Relaxed structures from a DFT study of acetylacetone (enol) adsorbed on hydroxylated bixbyite Y2O3(111), with 3.1 bridging OH per nm²

They can include metastable forms and reference structures, such as a clean host or a free molecule. Learned potentials proposed many of the starting structures, and made any amorphous part.

A slab (C5H20O80Y48), relaxed in r2SCAN+rVV10 with the first 49 atoms held:
153
Lattice="14.9658 0 0 -7.4829 12.9608 0 0 0 32" pbc="T T F"
H -1.825 3.313 5.002
H 5.525 9.718 5.001
H -3.696 12.884 5
H 0.259 6.599 5.153
H -1.896 9.438 5.152
H 1.629 9.884 5.155
O -1.912 3.443 5.949
O 5.454 9.578 5.948
O -3.539 12.895 5.947
O 0.044 6.606 6.089
O -1.782 9.615 6.089
O 1.737 9.692 6.09
O 3.625 6.319 6.573
O -3.821 6.657 6.573
O 0.195 12.936 6.573
O 10.947 0.073 6.771
O 9.253 3.142 6.771
O 2.075 3.438 6.77
O 5.58 3.372 6.772
O 7.615 6.438 6.772
O 9.425 9.44 6.77
Y -1.958 5.545 7.085
Y 3.656 8.487 7.086
Y -1.699 11.879 7.085
Y 3.739 2.058 7.239
Y 7.326 2.067 7.162
Y 11.31 2.204 7.24
Y 9.509 5.306 7.162
Y 5.612 5.577 7.162
Y 7.397 8.688 7.24
Y 1.765 5.472 7.426
Y -0.001 8.637 7.362
Y -3.624 8.691 7.426
Y 1.857 11.748 7.427
Y 0.221 2.395 7.503
Y -5.519 11.567 7.505
Y 5.295 11.95 7.504
O 1.839 0.818 7.775
O 13.335 1.179 7.775
O 7.274 10.954 7.776
O 5.481 0.798 8.087
O 11.531 4.343 8.086
O -0.264 4.528 8.118
O 5.435 7.81 8.087
O 3.69 10.464 8.118
O -3.429 10.92 8.118
O -1.657 7.545 8.301
O 1.773 7.75 8.301
O -0.12 10.617 8.302
O 7.584 2.288 9.327
O 5.702 5.229 9.313
O 9.17 5.387 9.309
O 11.011 1.919 9.505
O 3.655 2.446 9.488
O 7.776 8.58 9.48
O 2.065 5.159 9.635
O -4.05 8.597 9.632
O 0.237 2.152 9.729
O -5.743 11.689 9.729
O 5.511 12.083 9.725
O 1.978 12.161 9.658
Y 2.098 0.947 10.11
Y 13.093 1.339 10.122
Y 7.247 10.668 10.111
Y 5.627 1.322 10.198
Y 10.988 4.173 10.188
Y 5.836 7.429 10.193
Y 0.021 4.331 10.305
Y -3.755 10.786 10.312
Y 3.732 10.826 10.335
Y 7.49 4.311 10.355
Y 3.974 4.444 10.482
Y 1.884 7.307 10.533
Y 9.341 7.291 10.489
Y -2.111 7.674 10.519
Y 0.21 10.913 10.523
Y 9.116 1.2 10.575
O -0.214 6.5 10.892
O 1.979 9.527 10.899
O -1.781 9.892 10.89
O 4.019 0.019 11.002
O -2.008 3.496 10.962
O 5.485 9.466 11.011
O 7.179 0.033 11.22
O 11.306 6.181 11.186
O 3.945 6.697 11.188
O 9.255 3.391 11.413
O 7.383 6.326 11.395
O 5.832 3.2 11.455
O 13.204 0.882 12.348
O 1.638 1.115 12.351
O 7.612 10.993 12.35
O 0.32 4.152 12.506
O -4.088 10.664 12.506
O 3.788 11.203 12.526
O 3.458 4.284 12.595
O 9.474 7.853 12.584
O 9.417 0.853 12.751
O -1.844 7.79 12.825
O 0.139 10.566 12.82
O 1.648 7.458 12.857
Y -0.204 6.259 13.128
Y -2.043 9.977 13.137
Y -1.702 3.171 13.15
Y 2.2 9.664 13.16
Y 5.62 9.901 13.213
Y -3.89 12.897 13.202
Y 14.942 0.009 13.295
Y 3.643 6.46 13.427
Y -3.726 6.583 13.414
Y 5.349 3.407 13.547
Y 7.639 6.603 13.541
Y 0.089 12.669 13.487
Y 1.939 3.08 13.576
Y 9.441 3.131 13.583
Y 9.159 9.742 13.569
Y 11.234 0.164 13.751
O 4.029 8.58 13.848
O 11.404 2.417 13.894
O -2.044 5.206 13.861
O 9.403 5.32 13.934
O 5.694 5.528 13.948
O -1.994 12.103 13.856
O 3.8 1.968 14.103
O 7.273 8.691 14.092
O 7.333 2.322 14.283
O -0.031 2.054 14.564
O 2.025 11.518 14.595
O 5.742 11.924 14.584
O -5.698 11.984 14.563
O 1.931 5.196 14.714
O -3.861 8.763 14.661
H -0.269 2.081 15.494
H 5.823 11.738 15.524
H -5.571 12.177 15.495
H -3.7 8.785 15.608
H 2.048 11.55 15.554
O 7.774 0.556 15.712
C 7.588 1.979 15.659
H 1.827 5.33 15.66
H 8.772 0.433 15.84
O 10.282 0.794 15.926
H 5.488 1.801 16.058
C 8.837 2.645 16.199
C 10.051 2.021 16.346
H 12.04 2.742 16.335
H 6.185 3.406 16.448
C 6.354 2.324 16.474
H 8.714 3.64 16.611
C 11.194 2.712 17.025
H 10.946 3.729 17.325
H 6.485 2.029 17.515
H 11.486 2.135 17.907

A slab (C5H20O80Y48), relaxed in r2SCAN+rVV10 with the first 49 atoms held:
153
Lattice="14.9658 0 0 -7.4829 12.9608 0 0 0 32" pbc="T T F"
H -1.825 3.313 5.002
H 5.525 9.718 5.001
H -3.696 12.884 5
H 0.259 6.599 5.153
H -1.896 9.438 5.152
H 1.629 9.884 5.155
O -1.912 3.443 5.949
O 5.454 9.578 5.948
O -3.539 12.895 5.947
O 0.044 6.606 6.089
O -1.782 9.615 6.089
O 1.737 9.692 6.09
O 3.625 6.319 6.573
O -3.821 6.657 6.573
O 0.195 12.936 6.573
O 10.947 0.073 6.771
O 9.253 3.142 6.771
O 2.075 3.438 6.77
O 5.58 3.372 6.772
O 7.615 6.438 6.772
O 9.425 9.44 6.77
Y -1.958 5.545 7.085
Y 3.656 8.487 7.086
Y -1.699 11.879 7.085
Y 3.739 2.058 7.239
Y 7.326 2.067 7.162
Y 11.31 2.204 7.24
Y 9.509 5.306 7.162
Y 5.612 5.577 7.162
Y 7.397 8.688 7.24
Y 1.765 5.472 7.426
Y -0.001 8.637 7.362
Y -3.624 8.691 7.426
Y 1.857 11.748 7.427
Y 0.221 2.395 7.503
Y -5.519 11.567 7.505
Y 5.295 11.95 7.504
O 1.839 0.818 7.775
O 13.335 1.179 7.775
O 7.274 10.954 7.776
O 5.481 0.798 8.087
O 11.531 4.343 8.086
O -0.264 4.528 8.118
O 5.435 7.81 8.087
O 3.69 10.464 8.118
O -3.429 10.92 8.118
O -1.657 7.545 8.301
O 1.773 7.75 8.301
O -0.12 10.617 8.302
O 7.566 2.329 9.299
O 5.698 5.251 9.31
O 9.176 5.402 9.306
O 11.03 1.931 9.471
O 3.635 2.446 9.476
O 7.774 8.585 9.483
O 2.055 5.163 9.643
O -4.032 8.608 9.643
O 2 12.153 9.642
O 0.229 2.148 9.732
O -5.74 11.678 9.738
O 5.491 12.07 9.741
Y 2.097 0.942 10.112
Y 13.092 1.34 10.115
Y 7.249 10.668 10.103
Y 5.615 1.345 10.186
Y 10.998 4.193 10.187
Y 5.84 7.419 10.194
Y 0.006 4.326 10.323
Y -3.734 10.789 10.324
Y 3.705 10.792 10.345
Y 7.485 4.318 10.354
Y 9.13 1.225 10.469
Y 3.975 4.437 10.48
Y 1.889 7.303 10.54
Y 9.357 7.297 10.483
Y -2.087 7.687 10.543
Y 0.218 10.953 10.521
O -0.203 6.492 10.925
O 1.94 9.517 10.891
O -1.751 9.907 10.915
O 4.021 0.021 11.005
O 12.932 3.469 11.003
O 5.482 9.457 11.039
O 7.188 0.085 11.163
O 11.332 6.193 11.185
O 3.961 6.702 11.237
O 5.782 3.235 11.386
O 9.274 3.402 11.383
O 7.394 6.331 11.386
O 13.179 0.854 12.348
O 1.633 1.089 12.35
O 7.594 10.985 12.357
O 9.552 0.84 12.548
O 0.276 4.106 12.515
O -4.036 10.649 12.531
O 3.426 4.258 12.581
O 9.494 7.832 12.58
O 3.741 11.043 12.606
O 0.194 10.699 12.804
O 1.707 7.456 12.85
O -1.813 7.808 12.864
Y -1.759 3.152 13.208
Y -0.18 6.229 13.17
Y 2.049 9.665 13.211
Y 5.689 9.935 13.195
Y -1.947 10.021 13.161
Y -3.865 12.892 13.215
Y 14.955 0.005 13.317
Y 3.591 6.3 13.444
Y -3.721 6.579 13.424
Y 0.086 12.944 13.417
Y 9.367 3.056 13.535
Y 5.455 3.308 13.54
Y 7.648 6.56 13.523
Y 11.292 0.144 13.595
Y 1.93 3.04 13.569
Y 9.206 9.717 13.569
O 7.353 2.217 13.899
O -2.047 5.196 13.864
O 9.398 5.267 13.912
O 5.695 5.479 13.926
O -1.944 12.157 13.86
O 7.29 8.676 14.025
O 3.809 1.957 14.088
O 11.359 2.315 14.082
O 4.159 8.474 14.216
O 5.767 11.931 14.547
O -0.053 2.032 14.563
O 1.795 5.142 14.635
O -5.686 11.968 14.554
O -3.92 8.703 14.706
O 1.944 12.233 14.722
O 1.393 9.37 15.373
H 5.591 11.557 15.419
H -0.29 2.044 15.494
H 1.786 5.452 15.544
H 1.747 11.754 15.532
H -5.583 12.147 15.493
H -3.742 8.722 15.65
C 4.12 8.524 15.656
H -0.301 7.373 15.888
H 3.158 10.184 15.927
H 5.516 6.927 16.005
C 1.654 8.268 16.035
H 6.252 8.532 15.987
O 4.091 9.926 16.008
C 2.916 7.783 16.18
C 5.376 7.97 16.303
C 0.459 7.592 16.65
H 3.096 6.943 16.843
H 0.71 6.671 17.176
H 5.263 8.024 17.386
H -0.019 8.277 17.355

A slab (C5H20O80Y48), relaxed in r2SCAN+rVV10 with the first 49 atoms held:
153
Lattice="14.9658 0 0 -7.4829 12.9608 0 0 0 32" pbc="T T F"
H -1.825 3.313 5.002
H 5.525 9.718 5.001
H -3.696 12.884 5
H 0.259 6.599 5.153
H -1.896 9.438 5.152
H 1.629 9.884 5.155
O -1.912 3.443 5.949
O 5.454 9.578 5.948
O -3.539 12.895 5.947
O 0.044 6.606 6.089
O -1.782 9.615 6.089
O 1.737 9.692 6.09
O 3.625 6.319 6.573
O -3.821 6.657 6.573
O 0.195 12.936 6.573
O 10.947 0.073 6.771
O 9.253 3.142 6.771
O 2.075 3.438 6.77
O 5.58 3.372 6.772
O 7.615 6.438 6.772
O 9.425 9.44 6.77
Y -1.958 5.545 7.085
Y 3.656 8.487 7.086
Y -1.699 11.879 7.085
Y 3.739 2.058 7.239
Y 7.326 2.067 7.162
Y 11.31 2.204 7.24
Y 9.509 5.306 7.162
Y 5.612 5.577 7.162
Y 7.397 8.688 7.24
Y 1.765 5.472 7.426
Y -0.001 8.637 7.362
Y -3.624 8.691 7.426
Y 1.857 11.748 7.427
Y 0.221 2.395 7.503
Y -5.519 11.567 7.505
Y 5.295 11.95 7.504
O 1.839 0.818 7.775
O 13.335 1.179 7.775
O 7.274 10.954 7.776
O 5.481 0.798 8.087
O 11.531 4.343 8.086
O -0.264 4.528 8.118
O 5.435 7.81 8.087
O 3.69 10.464 8.118
O -3.429 10.92 8.118
O -1.657 7.545 8.301
O 1.773 7.75 8.301
O -0.12 10.617 8.302
O 7.563 2.329 9.296
O 5.698 5.237 9.302
O 9.167 5.389 9.297
O 11.039 1.935 9.465
O 3.636 2.433 9.477
O 7.77 8.587 9.471
O 2.038 5.147 9.643
O -4.036 8.623 9.649
O 1.994 12.161 9.636
O 0.235 2.146 9.741
O 5.493 12.079 9.741
O -5.717 11.672 9.75
Y 2.095 0.937 10.093
Y 13.094 1.342 10.111
Y 7.247 10.664 10.118
Y 5.618 1.355 10.18
Y 11.001 4.207 10.187
Y 5.832 7.423 10.185
Y -0.001 4.33 10.335
Y 3.712 10.796 10.348
Y 9.145 1.245 10.437
Y 7.481 4.327 10.358
Y -3.708 10.762 10.369
Y 3.971 4.439 10.479
Y 1.872 7.278 10.527
Y 9.336 7.295 10.458
Y -2.114 7.691 10.545
Y 0.225 10.964 10.521
O -0.248 6.49 10.928
O 1.936 9.504 10.916
O -1.713 9.894 10.931
O 4.031 0.014 11.031
O 12.937 3.47 11.011
O 5.471 9.463 11.011
O 7.197 0.12 11.177
O 11.303 6.196 11.17
O 3.953 6.683 11.173
O 5.784 3.23 11.389
O 9.28 3.401 11.372
O 7.373 6.327 11.38
O 13.186 0.866 12.349
O 7.616 10.991 12.343
O 1.654 1.077 12.358
O 9.594 0.866 12.527
O 9.431 7.845 12.524
O 0.281 4.144 12.552
O 3.442 4.258 12.581
O 3.713 11.12 12.572
O -3.918 10.653 12.661
O 1.672 7.376 12.792
O 0.229 10.817 12.785
O -1.893 7.821 12.875
Y -1.752 3.174 13.218
Y -0.233 6.283 13.175
Y 2.089 9.565 13.179
Y 5.583 9.851 13.213
Y -3.977 12.915 13.168
Y -1.774 9.954 13.268
Y 7.458 12.943 13.294
Y 7.731 0.049 13.364
Y 3.663 6.41 13.407
Y -3.796 6.575 13.443
Y 9.388 3.088 13.528
Y 5.452 3.323 13.533
Y 7.628 6.582 13.531
Y 11.337 0.156 13.579
Y 1.95 3.093 13.582
Y 9.177 9.676 13.591
O 7.38 2.223 13.91
O -2.082 5.205 13.861
O 9.363 5.258 13.887
O 5.709 5.479 13.916
O 3.981 8.552 13.873
O -1.893 12.313 14.046
O 3.813 1.93 14.099
O 11.369 2.329 14.095
O 7.24 8.673 14.064
O -0.042 2.031 14.563
O 5.736 11.901 14.57
O -5.72 11.984 14.562
O 1.952 5.175 14.747
O -4.385 8.346 14.846
O 0.276 9.012 14.813
O 2.01 12.247 14.782
H -2.001 12.309 15.003
H -3.757 8.78 15.432
H -0.28 2.045 15.494
H 5.846 11.688 15.5
H -5.598 12.165 15.498
O -2.245 10 15.611
H 1.871 5.245 15.701
H 1.897 12.089 15.722
H 2.014 7.456 16.053
C 0.438 8.887 16.07
H 2.573 9.098 16.208
C 1.787 8.41 16.538
C -1.814 9.69 16.761
C -0.543 9.163 17.031
H 1.845 8.297 17.619
H -3.654 9.297 17.756
C -2.765 9.915 17.909
H -3.096 10.956 17.905
H -0.292 8.975 18.065
H -2.33 9.676 18.877

A slab (C5H20O80Y48), relaxed in r2SCAN+rVV10 with the first 49 atoms held:
153
Lattice="14.9658 0 0 -7.4829 12.9608 0 0 0 32" pbc="T T F"
H -1.825 3.313 5.002
H 5.525 9.718 5.001
H -3.696 12.884 5
H 0.259 6.599 5.153
H -1.896 9.438 5.152
H 1.629 9.884 5.155
O -1.912 3.443 5.949
O 5.454 9.578 5.948
O -3.539 12.895 5.947
O 0.044 6.606 6.089
O -1.782 9.615 6.089
O 1.737 9.692 6.09
O 3.625 6.319 6.573
O -3.821 6.657 6.573
O 0.195 12.936 6.573
O 10.947 0.073 6.771
O 9.253 3.142 6.771
O 2.075 3.438 6.77
O 5.58 3.372 6.772
O 7.615 6.438 6.772
O 9.425 9.44 6.77
Y -1.958 5.545 7.085
Y 3.656 8.487 7.086
Y -1.699 11.879 7.085
Y 3.739 2.058 7.239
Y 7.326 2.067 7.162
Y 11.31 2.204 7.24
Y 9.509 5.306 7.162
Y 5.612 5.577 7.162
Y 7.397 8.688 7.24
Y 1.765 5.472 7.426
Y -0.001 8.637 7.362
Y -3.624 8.691 7.426
Y 1.857 11.748 7.427
Y 0.221 2.395 7.503
Y -5.519 11.567 7.505
Y 5.295 11.95 7.504
O 1.839 0.818 7.775
O 13.335 1.179 7.775
O 7.274 10.954 7.776
O 5.481 0.798 8.087
O 11.531 4.343 8.086
O -0.264 4.528 8.118
O 5.435 7.81 8.087
O 3.69 10.464 8.118
O -3.429 10.92 8.118
O -1.657 7.545 8.301
O 1.773 7.75 8.301
O -0.12 10.617 8.302
O 7.57 2.321 9.297
O 5.721 5.241 9.296
O 9.171 5.402 9.302
O 11.037 1.932 9.471
O 3.642 2.427 9.465
O 7.774 8.59 9.477
O 2.053 5.147 9.635
O -4.043 8.617 9.643
O 2.004 12.139 9.649
O 0.234 2.159 9.741
O -5.74 11.68 9.742
O 5.485 12.071 9.749
Y 2.1 0.945 10.111
Y 13.097 1.346 10.117
Y 7.248 10.672 10.093
Y 5.628 1.324 10.187
Y 10.998 4.193 10.185
Y 5.849 7.412 10.181
Y 0.013 4.343 10.348
Y -3.731 10.791 10.335
Y 7.492 4.312 10.358
Y 3.99 4.413 10.436
Y 3.694 10.785 10.369
Y 9.134 1.222 10.459
Y 1.901 7.278 10.521
Y 9.344 7.296 10.478
Y -2.115 7.695 10.527
Y 0.237 10.94 10.545
O -0.22 6.526 10.916
O 1.944 9.49 10.931
O -1.736 9.925 10.928
O 4.022 0.016 11.012
O 12.945 3.485 11.01
O 5.482 9.457 11.03
O 7.2 0.068 11.17
O 11.296 6.19 11.172
O 3.99 6.662 11.176
O 5.79 3.218 11.372
O 9.279 3.406 11.38
O 7.39 6.331 11.389
O 13.195 0.863 12.343
O 1.642 1.102 12.349
O 7.591 10.984 12.358
O 9.564 0.864 12.525
O 3.438 4.212 12.526
O 0.293 4.181 12.572
O 9.45 7.845 12.58
O -4.032 10.639 12.554
O 3.705 11.021 12.66
O 1.772 7.347 12.785
O -1.931 7.819 12.793
O 0.24 10.685 12.873
Y -1.742 3.194 13.214
Y -0.244 6.365 13.177
Y 5.693 9.942 13.167
Y -1.921 10.016 13.175
Y -3.856 12.884 13.219
Y -0.001 0.024 13.294
Y 2.027 9.515 13.268
Y 3.662 6.234 13.362
Y -3.763 6.577 13.407
Y 0.112 12.955 13.443
Y 9.371 3.058 13.532
Y 5.465 3.28 13.527
Y 7.635 6.572 13.533
Y 11.277 0.168 13.592
Y 1.952 3.058 13.579
Y 9.189 9.719 13.582
O 7.357 2.218 13.887
O -2.066 5.232 13.871
O 9.374 5.271 13.916
O 5.72 5.451 13.91
O -1.931 12.155 13.862
O 4.133 8.434 14.038
O 3.817 1.944 14.095
O 11.376 2.347 14.065
O 7.25 8.687 14.099
O -0.042 2.037 14.57
O 5.757 11.917 14.562
O -5.701 11.975 14.563
O 2.122 5.09 14.784
O 0.189 8.232 14.805
O -3.984 8.671 14.751
O 1.939 12.574 14.846
H 4.185 8.53 14.996
H 1.994 11.821 15.443
H -0.281 2.047 15.5
H 5.849 11.717 15.497
H -5.57 12.174 15.494
O 2.327 9.893 15.612
H 2.054 5.257 15.726
H -3.883 8.708 15.705
H -2.019 7.502 16.044
C 0.016 8.132 16.063
H -0.889 6.187 16.19
C -1.082 7.21 16.527
C 1.869 9.639 16.764
C 0.771 8.808 17.029
H -1.208 7.213 17.608
H 2.536 11.377 17.799
H 3.638 10.012 17.896
C 2.582 10.292 17.921
H 0.498 8.66 18.065
H 2.161 10.024 18.887
